Relaxed structures from a DFT study of these cases:
- tetrakis(dimethylamido)hafnium adsorbed on a full inhibitor layer of ethanol (bound by EtOH → C2H5O* + ½ H2; 4.7 per nm²) on bare Cu(111)
- the reaction [C2H5O]* + Hf(NMe2)4 → NMe2* + [C2H5O]Hf(NMe2)3 (Hf(NMe2)4 = tetrakis(dimethylamido)hafnium) at a full inhibitor layer of ethanol (bound by EtOH → C2H5O* + ½ H2; 4.7 per nm²) on bare Cu(111)
- the reaction Hf(NMe2)4 → Hf(NMe2)3* + NMe2* (Hf(NMe2)4 = tetrakis(dimethylamido)hafnium) at a full inhibitor layer of ethanol (bound by EtOH → C2H5O* + ½ H2; 4.7 per nm²) on bare Cu(111)
- the reaction Hf(NMe2)4 → C8H23HfN4* + H* (by C-H scission; Hf(NMe2)4 = tetrakis(dimethylamido)hafnium) at a full inhibitor layer of ethanol (bound by EtOH → C2H5O* + ½ H2; 4.7 per nm²) on bare Cu(111)
- tetrakis(dimethylamido)hafnium adsorbed on a full inhibitor layer of ethanol (bound by EtOH → C2H5O* + ½ H2; 4.7 per nm²), less one molecule per cell, on bare Cu(111)
- the reaction [C2H5O]* + Hf(NMe2)4 → NMe2* + [C2H5O]Hf(NMe2)3 (Hf(NMe2)4 = tetrakis(dimethylamido)hafnium) at a full inhibitor layer of ethanol (bound by EtOH → C2H5O* + ½ H2; 4.7 per nm²), less one molecule per cell, on bare Cu(111)
- the reaction Hf(NMe2)4 → Hf(NMe2)3* + NMe2* (Hf(NMe2)4 = tetrakis(dimethylamido)hafnium) at a full inhibitor layer of ethanol (bound by EtOH → C2H5O* + ½ H2; 4.7 per nm²), less one molecule per cell, on bare Cu(111)
- the reaction Hf(NMe2)4 → C8H23HfN4* + H* (by C-H scission; Hf(NMe2)4 = tetrakis(dimethylamido)hafnium) at a full inhibitor layer of ethanol (bound by EtOH → C2H5O* + ½ H2; 4.7 per nm²), less one molecule per cell, on bare Cu(111)

They can include metastable forms and reference structures, such as a clean host or a free molecule. Learned potentials proposed many of the starting structures, and made any amorphous part.

A slab (C14Cu108H36NO6), relaxed in r2SCAN+rVV10 with the first 54 atoms held:
165
Lattice="13.0813 0 0 -6.5407 11.3288 0 0 0 30" pbc="T T F"
Cu 2.907 0 6
Cu 7.267 0 6
Cu 11.628 0 6
Cu 0.727 1.259 6
Cu 5.087 1.259 6
Cu 9.448 1.259 6
Cu -1.454 2.518 6
Cu 2.907 2.518 6
Cu 7.267 2.518 6
Cu 0.727 3.776 6
Cu 5.087 3.776 6
Cu 9.448 3.776 6
Cu -1.454 5.035 6
Cu 2.907 5.035 6
Cu 7.267 5.035 6
Cu -3.634 6.294 6
Cu 0.727 6.294 6
Cu 5.087 6.294 6
Cu -1.454 7.553 6
Cu 2.907 7.553 6
Cu 7.267 7.553 6
Cu -3.634 8.811 6
Cu 0.727 8.811 6
Cu 5.087 8.811 6
Cu -5.814 10.07 6
Cu -1.453 10.07 6
Cu 2.907 10.07 6
Cu 1.454 0 8.056
Cu 5.814 0 8.056
Cu 10.174 0 8.056
Cu -0.727 1.259 8.056
Cu 3.634 1.259 8.056
Cu 7.994 1.259 8.056
Cu 1.454 2.518 8.056
Cu 5.814 2.518 8.056
Cu 10.174 2.518 8.056
Cu -0.727 3.776 8.056
Cu 3.634 3.776 8.056
Cu 7.994 3.776 8.056
Cu -2.907 5.035 8.056
Cu 1.454 5.035 8.056
Cu 5.814 5.035 8.056
Cu -0.727 6.294 8.056
Cu 3.634 6.294 8.056
Cu 7.994 6.294 8.056
Cu -2.907 7.553 8.056
Cu 1.454 7.553 8.056
Cu 5.814 7.553 8.056
Cu -5.087 8.811 8.056
Cu -0.727 8.811 8.056
Cu 3.634 8.811 8.056
Cu -2.907 10.07 8.056
Cu 1.454 10.07 8.056
Cu 5.814 10.07 8.056
Cu 8.7 0.005 10.104
Cu 2.173 1.249 10.065
Cu 6.542 1.22 10.113
Cu 10.893 1.237 10.114
Cu -0.021 2.527 10.132
Cu 4.359 2.51 10.061
Cu 8.712 2.506 10.083
Cu 2.171 3.766 10.083
Cu 6.547 3.782 10.099
Cu 10.889 3.76 10.102
Cu 0.011 5.038 10.116
Cu 4.345 5.029 10.099
Cu 8.715 5.017 10.125
Cu -2.193 6.287 10.105
Cu 6.532 6.283 10.103
Cu 8.711 7.543 10.067
Cu 4.35 7.556 10.117
Cu -2.173 8.777 10.09
Cu 2.148 8.775 10.124
Cu 6.525 8.797 10.148
Cu 0.003 10.049 10.111
Cu 4.367 10.042 10.094
Cu -4.398 10.068 10.095
Cu -2.185 11.32 10.057
Cu 6.528 11.316 10.081
Cu 2.156 6.28 10.153
Cu 0.008 7.542 10.205
Cu 2.916 10.073 12.021
Cu 2.903 0.014 12.112
Cu 11.618 0.016 12.114
Cu 0.765 1.248 12.081
Cu 9.398 1.209 12.133
Cu 5.061 1.25 12.103
Cu 2.941 2.46 12.087
Cu 7.213 2.494 12.097
Cu 5.088 3.72 12.111
Cu 9.385 3.784 12.133
Cu -1.493 4.962 12.066
Cu 2.968 4.965 12.122
Cu 5.097 6.227 12.108
Cu -3.628 6.298 12.111
Cu 7.284 7.569 12.107
Cu -3.642 8.854 12.074
Cu -1.534 10.099 12.054
Cu 7.234 0.014 12.243
Cu -1.389 2.482 12.184
Cu 0.737 3.693 12.171
Cu 7.215 4.963 12.202
Cu -1.532 7.645 12.198
Cu 2.844 7.571 12.173
Cu 5.059 8.753 12.222
Cu -5.736 10.082 12.195
Cu 0.737 6.338 12.302
Cu 0.669 8.868 12.313
O 10.128 2.507 13.497
O -1.004 6.225 13.486
O 5.836 10.15 13.523
O 1.619 4.847 13.558
O 8.073 6.44 13.57
O 4.309 7.312 13.589
N 0.715 10.169 13.872
H 2.798 9.801 14.129
H -1.371 10.349 14.258
H 7.904 1.679 14.734
C 1.911 10.108 14.706
H -0.32 1.102 14.8
H 2.071 2.47 14.755
H 7.987 3.438 14.821
C 8.36 7.043 14.832
H -3.697 7.44 14.813
C -0.406 10.456 14.77
C 9.903 2.458 14.9
C 1.973 4.611 14.919
H 4.778 5.838 14.949
C -1.213 5.91 14.853
C 4.715 6.934 14.9
C 5.793 10.34 14.928
H 3.054 4.74 15.037
H -2.268 5.643 14.996
H 7.7 7.91 14.973
H 1.109 0.092 15.051
H -0.618 5.022 15.096
H 5.728 7.31 15.072
H 6.186 0.153 15.164
C 8.424 2.515 15.212
H 4.745 10.463 15.232
H 2.136 11.072 15.185
C 0.059 0.222 15.328
H 10.345 1.532 15.292
H 0.492 3.089 15.252
C 1.57 3.228 15.365
H 10.432 3.299 15.369
H 6.175 9.439 15.425
H 1.482 5.37 15.54
H 0.187 7.39 15.531
H -1.498 7.922 15.533
H 1.784 9.364 15.503
H -0.403 9.771 15.627
C -0.841 7.075 15.736
H 2.749 7.178 15.735
H 8.886 5.232 15.878
H 7.177 5.659 15.985
C 8.19 6.066 15.972
C 3.78 7.45 15.969
H 3.836 8.536 16.052
H 8.244 2.472 16.29
H -0.004 0.406 16.404
H 1.837 3.064 16.413
H -0.927 6.811 16.793
H 8.379 6.563 16.928
H 4.041 7.018 16.939

A molecule (C8H23HfN3O), relaxed in r2SCAN+rVV10:
36
C8H23HfN3O
C -1.282 1.438 -3.227
C -0.493 2.289 -2.249
O -0.028 1.532 -1.171
H -2.134 0.974 -2.725
H -0.654 0.645 -3.636
H -1.656 2.043 -4.055
H 0.362 2.751 -2.76
H -1.121 3.107 -1.873
Hf 0.163 0.135 0.156
C 3.056 0.803 0.582
N 2.12 -0.299 0.482
C 2.783 -1.581 0.547
H 3.811 0.777 -0.218
H 2.536 1.764 0.508
H 3.593 0.794 1.542
H 2.057 -2.391 0.453
H 3.315 -1.714 1.501
H 3.529 -1.697 -0.255
C -0.15 0.702 3.263
N -0.672 0.695 1.916
C -1.995 1.283 1.84
H 0.852 0.27 3.283
H -0.785 0.118 3.946
H -0.091 1.722 3.672
H -2.365 1.277 0.808
H -2.723 0.727 2.449
H -2.004 2.327 2.185
C -0.368 -2.103 -1.697
N -0.766 -1.577 -0.406
C -1.819 -2.357 0.202
H 0.434 -1.495 -2.135
H 0.014 -3.131 -1.618
H -1.201 -2.112 -2.416
H -1.504 -3.397 0.371
H -2.098 -1.929 1.166
H -2.718 -2.392 -0.432

A slab (C20Cu108H54HfN4O6), relaxed in r2SCAN+rVV10 with the first 54 atoms held:
193
Lattice="13.0813 0 0 -6.5407 11.3288 0 0 0 27.5" pbc="T T F"
Cu 2.907 0 6
Cu 7.267 0 6
Cu 11.628 0 6
Cu 0.727 1.259 6
Cu 5.087 1.259 6
Cu 9.448 1.259 6
Cu -1.454 2.518 6
Cu 2.907 2.518 6
Cu 7.267 2.518 6
Cu 0.727 3.776 6
Cu 5.087 3.776 6
Cu 9.448 3.776 6
Cu -1.454 5.035 6
Cu 2.907 5.035 6
Cu 7.267 5.035 6
Cu -3.634 6.294 6
Cu 0.727 6.294 6
Cu 5.087 6.294 6
Cu -1.454 7.553 6
Cu 2.907 7.553 6
Cu 7.267 7.553 6
Cu -3.634 8.811 6
Cu 0.727 8.811 6
Cu 5.087 8.811 6
Cu -5.814 10.07 6
Cu -1.453 10.07 6
Cu 2.907 10.07 6
Cu 1.454 0 8.055
Cu 5.814 0 8.055
Cu 10.174 0 8.055
Cu -0.727 1.259 8.055
Cu 3.634 1.259 8.055
Cu 7.994 1.259 8.055
Cu 1.454 2.518 8.055
Cu 5.814 2.518 8.055
Cu 10.174 2.518 8.055
Cu -0.727 3.776 8.055
Cu 3.634 3.776 8.055
Cu 7.994 3.776 8.055
Cu -2.907 5.035 8.055
Cu 1.454 5.035 8.055
Cu 5.814 5.035 8.055
Cu -0.727 6.294 8.055
Cu 3.634 6.294 8.055
Cu 7.994 6.294 8.055
Cu -2.907 7.553 8.055
Cu 1.454 7.553 8.055
Cu 5.814 7.553 8.055
Cu -5.087 8.811 8.055
Cu -0.727 8.811 8.055
Cu 3.634 8.811 8.055
Cu -2.907 10.07 8.055
Cu 1.454 10.07 8.055
Cu 5.814 10.07 8.055
Cu 8.723 0.007 10.094
Cu 2.181 1.247 10.09
Cu 6.51 1.245 10.094
Cu 10.896 1.238 10.136
Cu -0.024 2.525 10.125
Cu 4.348 2.494 10.088
Cu 8.724 2.506 10.086
Cu 2.182 3.758 10.125
Cu 6.545 3.782 10.098
Cu 10.887 3.755 10.086
Cu 0.001 5.025 10.085
Cu 4.331 5.021 10.099
Cu 8.714 5.017 10.131
Cu -2.202 6.303 10.126
Cu 2.165 6.268 10.097
Cu 6.543 6.28 10.088
Cu 0.001 7.529 10.129
Cu 8.707 7.534 10.085
Cu 4.365 7.558 10.101
Cu -2.177 8.802 10.087
Cu 2.153 8.796 10.095
Cu 6.534 8.789 10.126
Cu -0.016 10.044 10.093
Cu -4.38 10.081 10.127
Cu 4.368 10.059 10.095
Cu -2.182 11.309 10.136
Cu 6.524 11.309 10.083
Cu 0.71 1.249 12.063
Cu 2.893 2.529 12.13
Cu 7.241 2.497 12.083
Cu 5.088 3.772 12.089
Cu 9.423 3.788 12.126
Cu -1.469 5.027 12.063
Cu 5.061 6.275 12.092
Cu 2.907 7.546 12.092
Cu 7.24 7.556 12.126
Cu -3.648 8.805 12.063
Cu 2.886 10.057 12.074
Cu 0.72 11.326 12.082
Cu 11.605 0.013 12.151
Cu 9.385 1.187 12.178
Cu 5.156 1.256 12.188
Cu -1.415 2.507 12.197
Cu 0.692 3.712 12.154
Cu 2.98 5.032 12.196
Cu 7.205 4.956 12.187
Cu -3.592 6.286 12.188
Cu 0.711 6.3 12.151
Cu -1.484 7.492 12.164
Cu 5.03 8.734 12.194
Cu 0.793 8.806 12.178
Cu -5.776 10.052 12.164
Cu -1.474 10.084 12.151
Cu -3.674 11.27 12.19
O 3.633 1.278 13.52
O 10.102 2.509 13.525
O 1.441 4.987 13.515
O 7.947 6.284 13.519
O -0.744 8.793 13.518
O 5.805 10.061 13.528
H 1.447 10.091 14.499
H 3.099 10.689 14.632
H 7.997 3.609 14.734
H 2.29 7.746 14.698
H 4.17 3.535 14.842
H 5.688 6.762 14.847
H 3.933 8.351 14.837
H 0.152 0.832 14.946
C 3.667 1.444 14.931
H 7.872 1.857 14.889
C 9.891 2.615 14.926
H -0.491 3.7 14.861
C 1.325 4.838 14.923
C 7.811 6.43 14.926
H -2.477 7.299 14.871
C -0.85 8.702 14.932
C 5.97 10.131 14.939
H -5.118 10.93 14.862
H 5.565 2.461 14.991
H -0.742 5.448 14.983
H -2.983 8.989 14.999
H 6.142 5.08 15.139
C 8.417 2.737 15.243
H 1.939 3.984 15.237
H 8.08 7.459 15.198
C 2.227 10.366 15.231
H 2.641 1.59 15.292
C 4.535 2.62 15.321
H 10.426 3.499 15.295
C -0.115 4.617 15.326
H -0.096 7.985 15.29
C -2.238 8.26 15.338
H 6.282 9.143 15.304
C -6.084 11.175 15.315
H 4.048 0.516 15.382
H 10.325 1.732 15.417
H 1.731 5.733 15.406
H 8.53 5.763 15.42
C 6.4 6.116 15.372
C 3.032 8.124 15.428
H -0.608 9.677 15.376
H 5.003 10.36 15.402
H 1.868 11.246 15.776
H 3.276 7.316 16.124
N 2.546 9.285 16.131
H 8.251 2.848 16.319
H 4.53 2.769 16.404
H -0.213 4.527 16.411
H 6.285 6.275 16.448
H -2.318 8.154 16.423
H -5.96 11.228 16.4
H 6.086 0.715 17.001
H 0.579 7.217 17.414
H 7.688 0.927 17.726
H -1.832 10.086 17.79
H 5.012 10.056 17.764
C 6.684 0.53 17.908
H 1.61 5.866 17.893
H 11.56 0.459 18.14
Hf 2.004 9.51 18.085
C 1.071 6.745 18.277
N 0.199 10.453 18.254
C 4.794 10.787 18.546
C -1.105 9.941 18.605
H 6.245 1.131 18.719
H -1.055 8.871 18.823
H 0.276 6.383 18.947
N 1.963 7.677 18.938
N 3.415 10.678 18.974
H 5.491 10.611 19.379
H -1.514 10.445 19.494
H 9.839 1.326 19.73
H 3.273 6.22 19.728
C 9.65 0.285 20.038
C 2.66 7.076 20.051
H 8.6 0.208 20.33
H 3.319 7.806 20.523
H 1.961 6.702 20.814
H 10.262 0.096 20.933

A slab (C20Cu108H54HfN4O6), relaxed in r2SCAN+rVV10 with the first 54 atoms held:
193
Lattice="13.0813 0 0 -6.5407 11.3288 0 0 0 27.5" pbc="T T F"
Cu 2.907 0 6
Cu 7.267 0 6
Cu 11.628 0 6
Cu 0.727 1.259 6
Cu 5.087 1.259 6
Cu 9.448 1.259 6
Cu -1.454 2.518 6
Cu 2.907 2.518 6
Cu 7.267 2.518 6
Cu 0.727 3.776 6
Cu 5.087 3.776 6
Cu 9.448 3.776 6
Cu -1.454 5.035 6
Cu 2.907 5.035 6
Cu 7.267 5.035 6
Cu -3.634 6.294 6
Cu 0.727 6.294 6
Cu 5.087 6.294 6
Cu -1.454 7.553 6
Cu 2.907 7.553 6
Cu 7.267 7.553 6
Cu -3.634 8.811 6
Cu 0.727 8.811 6
Cu 5.087 8.811 6
Cu -5.814 10.07 6
Cu -1.453 10.07 6
Cu 2.907 10.07 6
Cu 1.454 0 8.055
Cu 5.814 0 8.055
Cu 10.174 0 8.055
Cu -0.727 1.259 8.055
Cu 3.634 1.259 8.055
Cu 7.994 1.259 8.055
Cu 1.454 2.518 8.055
Cu 5.814 2.518 8.055
Cu 10.174 2.518 8.055
Cu -0.727 3.776 8.055
Cu 3.634 3.776 8.055
Cu 7.994 3.776 8.055
Cu -2.907 5.035 8.055
Cu 1.454 5.035 8.055
Cu 5.814 5.035 8.055
Cu -0.727 6.294 8.055
Cu 3.634 6.294 8.055
Cu 7.994 6.294 8.055
Cu -2.907 7.553 8.055
Cu 1.454 7.553 8.055
Cu 5.814 7.553 8.055
Cu -5.087 8.811 8.055
Cu -0.727 8.811 8.055
Cu 3.634 8.811 8.055
Cu -2.907 10.07 8.055
Cu 1.454 10.07 8.055
Cu 5.814 10.07 8.055
Cu 2.168 1.24 10.081
Cu 6.521 1.259 10.095
Cu -0.013 2.526 10.099
Cu 4.343 2.496 10.081
Cu 8.738 2.467 10.112
Cu 2.167 3.762 10.122
Cu 6.543 3.778 10.075
Cu 10.896 3.761 10.06
Cu 0.003 5.022 10.096
Cu 4.332 5.038 10.116
Cu 8.7 5.018 10.078
Cu -2.177 6.298 10.084
Cu 2.161 6.279 10.085
Cu 6.532 6.287 10.088
Cu -0.008 7.525 10.115
Cu 4.369 7.539 10.116
Cu 8.71 7.556 10.111
Cu -2.177 8.807 10.09
Cu 2.191 8.833 10.105
Cu 6.531 8.784 10.093
Cu -4.357 10.065 10.126
Cu -0.014 10.075 10.08
Cu -2.182 11.321 10.118
Cu 6.507 11.303 10.076
Cu 10.875 1.222 10.172
Cu 4.339 10.06 10.161
Cu 2.209 11.312 10.183
Cu 0.72 8.802 12.045
Cu 7.25 0.022 12.086
Cu 0.675 1.257 12.053
Cu 2.871 2.527 12.107
Cu 7.258 2.53 12.076
Cu 11.586 2.516 12.122
Cu 5.092 3.757 12.056
Cu 9.453 3.776 12.073
Cu -1.492 5.003 12.081
Cu 7.283 5.004 12.134
Cu 9.463 6.242 12.079
Cu 2.892 7.536 12.062
Cu 5.052 8.746 12.127
Cu -5.775 10.046 12.083
Cu -1.413 10.095 12.139
Cu -3.684 11.295 12.142
Cu 11.595 0.038 12.216
Cu 5.156 1.273 12.192
Cu 0.647 3.703 12.182
Cu 2.949 5.015 12.169
Cu 0.692 6.329 12.163
Cu 5.048 6.254 12.18
Cu -1.463 7.482 12.17
Cu 7.319 7.528 12.152
Cu -3.642 8.774 12.154
Cu 9.413 1.268 12.403
Cu 2.85 10.066 12.395
O 3.601 1.267 13.499
O 1.429 4.999 13.508
O -2.139 8.839 13.54
O 5.908 9.956 13.494
O 6.495 6.299 13.581
H 7.942 3.098 13.996
H 2.714 7.649 14.175
H 0.718 8.774 14.194
O 8.983 1.378 14.479
H -4.667 9.663 14.536
N 2.597 9.759 14.457
H 0.611 10.523 14.466
H 11.71 1.471 14.574
H 3.758 3.662 14.624
H 10.289 3.759 14.616
H 4.249 8.446 14.572
H 6.703 4.672 14.829
C 3.184 8.457 14.782
C 1.166 9.625 14.752
H -5.283 11.291 14.793
C 3.513 1.552 14.89
C 8.46 2.642 14.87
H -0.836 5.012 14.917
C 1.312 4.986 14.928
C 6.567 5.758 14.9
C 6.294 9.759 14.852
H 5.267 2.801 14.965
H -2.626 6.621 14.956
H -0.088 6.612 15.032
H -4.061 7.648 14.985
C -2.2 8.73 14.955
H 4.436 5.769 15.143
H 6.241 8.688 15.081
C -5.385 10.254 15.111
H 2.454 1.617 15.17
C 4.204 2.855 15.214
H 1.408 3.95 15.277
C 9.505 3.617 15.368
C -0.009 5.572 15.363
H 2.144 5.561 15.354
H 7.454 6.167 15.397
C -3.043 7.544 15.369
H -1.184 8.625 15.352
H -2.613 9.662 15.362
H 3.956 0.72 15.451
H 5.583 10.287 15.498
H 6.383 0.689 15.631
C 12.055 1.641 15.601
H 7.699 2.503 15.643
H 9.047 4.589 15.564
H 0.01 1.277 15.668
C 5.326 6.052 15.71
H -0.988 2.731 15.754
H 3.03 8.187 15.835
H 0.979 9.405 15.819
H 5.251 7.107 15.964
Hf 9.463 0.008 16.072
H -5.133 10.182 16.174
H 4.101 3.104 16.273
H 9.963 3.252 16.289
H -0.115 5.542 16.451
H -3.085 7.452 16.458
N 11.202 0.986 16.566
H 5.339 5.479 16.642
C 6.467 0.7 16.721
H 5.963 1.613 17.073
H -0.657 11.175 17.112
N 7.844 0.663 17.151
H 5.373 9.863 17.516
N 3.268 9.88 17.559
H 4.636 8.262 17.726
C 11.701 1.22 17.904
H -0.331 0.9 18.005
H 2.188 8.1 17.998
C 4.54 9.332 17.977
H 1.237 9.598 18.029
H 11.669 2.291 18.164
C 2.216 9.174 18.259
H 11.115 0.671 18.641
C 7.943 1.004 18.555
H 7.607 2.036 18.741
H 8.972 0.916 18.906
H 4.665 9.4 19.071
H 7.323 0.344 19.182
H 2.355 9.22 19.352

A slab (C20Cu108H54HfN4O6), relaxed in r2SCAN+rVV10 with the first 54 atoms held:
193
Lattice="13.0813 0 0 -6.5407 11.3288 0 0 0 27.5" pbc="T T F"
Cu 2.907 0 6
Cu 7.267 0 6
Cu 11.628 0 6
Cu 0.727 1.259 6
Cu 5.087 1.259 6
Cu 9.448 1.259 6
Cu -1.454 2.518 6
Cu 2.907 2.518 6
Cu 7.267 2.518 6
Cu 0.727 3.776 6
Cu 5.087 3.776 6
Cu 9.448 3.776 6
Cu -1.454 5.035 6
Cu 2.907 5.035 6
Cu 7.267 5.035 6
Cu -3.634 6.294 6
Cu 0.727 6.294 6
Cu 5.087 6.294 6
Cu -1.454 7.553 6
Cu 2.907 7.553 6
Cu 7.267 7.553 6
Cu -3.634 8.811 6
Cu 0.727 8.811 6
Cu 5.087 8.811 6
Cu -5.814 10.07 6
Cu -1.453 10.07 6
Cu 2.907 10.07 6
Cu 1.454 0 8.055
Cu 5.814 0 8.055
Cu 10.174 0 8.055
Cu -0.727 1.259 8.055
Cu 3.634 1.259 8.055
Cu 7.994 1.259 8.055
Cu 1.454 2.518 8.055
Cu 5.814 2.518 8.055
Cu 10.174 2.518 8.055
Cu -0.727 3.776 8.055
Cu 3.634 3.776 8.055
Cu 7.994 3.776 8.055
Cu -2.907 5.035 8.055
Cu 1.454 5.035 8.055
Cu 5.814 5.035 8.055
Cu -0.727 6.294 8.055
Cu 3.634 6.294 8.055
Cu 7.994 6.294 8.055
Cu -2.907 7.553 8.055
Cu 1.454 7.553 8.055
Cu 5.814 7.553 8.055
Cu -5.087 8.811 8.055
Cu -0.727 8.811 8.055
Cu 3.634 8.811 8.055
Cu -2.907 10.07 8.055
Cu 1.454 10.07 8.055
Cu 5.814 10.07 8.055
Cu 6.511 1.249 10.092
Cu 10.897 1.235 10.133
Cu 2.18 1.252 10.086
Cu -0.023 2.527 10.121
Cu 4.348 2.499 10.091
Cu 8.724 2.504 10.091
Cu 2.182 3.762 10.124
Cu 6.545 3.783 10.1
Cu 10.885 3.754 10.089
Cu 0.001 5.026 10.08
Cu 4.334 5.022 10.097
Cu 8.717 5.013 10.132
Cu -2.197 6.306 10.125
Cu 2.17 6.283 10.115
Cu 6.546 6.28 10.091
Cu 0.004 7.542 10.144
Cu 8.709 7.532 10.084
Cu 4.352 7.557 10.111
Cu -2.179 8.8 10.079
Cu 2.159 8.792 10.077
Cu 6.54 8.785 10.116
Cu -0.001 10.042 10.092
Cu -4.379 10.085 10.122
Cu 4.356 10.054 10.111
Cu -2.183 11.318 10.122
Cu 2.186 11.324 10.102
Cu 6.521 11.308 10.084
Cu 7.256 0.017 12.082
Cu 0.71 1.249 12.058
Cu 2.896 2.535 12.132
Cu 7.241 2.503 12.091
Cu 5.09 3.778 12.096
Cu 9.42 3.778 12.147
Cu -1.474 5.024 12.063
Cu 0.685 6.291 12.138
Cu 5.068 6.274 12.093
Cu 7.252 7.555 12.138
Cu -3.652 8.81 12.055
Cu -1.472 10.092 12.098
Cu 2.872 10.052 12.121
Cu 11.604 0.002 12.161
Cu 9.39 1.178 12.178
Cu 5.15 1.264 12.189
Cu -1.411 2.503 12.181
Cu 0.698 3.713 12.15
Cu 2.985 5.04 12.193
Cu 7.211 4.954 12.187
Cu -3.586 6.282 12.173
Cu -1.493 7.496 12.188
Cu 2.916 7.549 12.169
Cu 5.078 8.737 12.156
Cu 0.783 8.814 12.22
Cu -5.784 10.055 12.157
Cu -3.676 11.277 12.175
H 2.24 8.765 13.13
O 3.62 1.272 13.539
O 10.142 2.481 13.533
O 1.432 5.02 13.521
O 7.984 6.266 13.522
O -0.814 8.866 13.532
O 5.805 10.056 13.577
H 4.004 8.683 14.515
H -3.128 9.456 14.64
H -5.052 11.017 14.743
H 1.75 10.124 14.755
H 8.155 1.367 14.943
C 3.62 1.455 14.942
C 10.052 2.39 14.941
H -0.066 3.305 14.859
H 4.429 3.447 14.881
H -0.843 4.888 14.947
C 1.309 4.951 14.923
C 8.006 6.262 14.934
C -1.018 9.145 14.902
H 0.166 0.837 14.97
H 5.646 2.179 15.045
C 6.1 10.1 14.959
H 8.032 3.122 15.06
H 6.346 4.903 15.146
H -2.688 7.821 15.147
C 3.372 8.058 15.134
H -0.758 10.197 15.093
H 5.901 6.614 15.171
H 3.576 6.991 15.162
H 10.643 1.524 15.277
H 2.615 1.767 15.26
C 0.001 4.297 15.318
H 2.159 4.381 15.33
H 8.773 5.55 15.276
H 1.37 5.971 15.336
H 8.298 7.258 15.289
C -2.456 8.879 15.288
H 6.497 9.121 15.269
C -5.986 11.192 15.284
H 3.831 0.491 15.426
C 8.612 2.255 15.391
C 4.645 2.486 15.361
H 10.503 3.287 15.386
C 6.654 5.891 15.5
H -0.337 8.522 15.501
H 5.171 10.269 15.526
C 2.175 9.986 15.762
H 3.069 10.614 15.827
N 2.485 8.575 15.962
H -2.655 9.158 16.329
H 4.641 2.621 16.448
H -0.089 4.185 16.402
H -5.773 11.225 16.357
H 8.545 2.183 16.482
H 1.438 10.326 16.492
H 6.686 5.883 16.594
H 4.161 5.066 16.801
H -0.165 6.326 17.11
H -1.563 7.379 17.271
H 4.5 6.667 17.462
H 2.102 3.852 17.652
C 4.051 5.691 17.697
C -0.73 6.936 17.827
Hf 2.052 7.74 17.905
N 2.661 5.84 18.092
N 0.122 7.949 18.431
C 2.054 4.584 18.47
H 4.657 5.246 18.499
H -1.146 6.253 18.581
H 2.082 10.58 18.638
H 1.006 4.729 18.736
H -1.388 9.379 18.79
H 3.798 10.858 18.956
N 3.162 8.846 19.173
H 2.567 4.143 19.336
C -0.602 8.824 19.321
C 2.922 10.274 19.271
H 5.194 8.936 19.75
H 0.074 9.547 19.782
H 4.414 7.355 19.952
C 4.257 8.432 20.025
H -1.09 8.26 20.129
H 2.676 10.568 20.302
H 4.053 8.671 21.078
